Relaxed crystal structures

Mg5VO6 (C2/m), relaxed in r2SCAN+U:
{"group": "C2/m", "cell": {"a": 5.18, "b": 8.975, "c": 5.178, "beta": 109.46}, "sites": [["Mg", "2a", 0, 0, 0], ["Mg", "4g", 0, 0.3336, 0], ["Mg", "4h", 0, 0.1669, 0.5], ["V", "2d", 0, 0.5, 0.5], ["O", "4i", 0.2454, 0, 0.755], ["O", "8j", 0.2457, 0.1698, 0.2471]]}
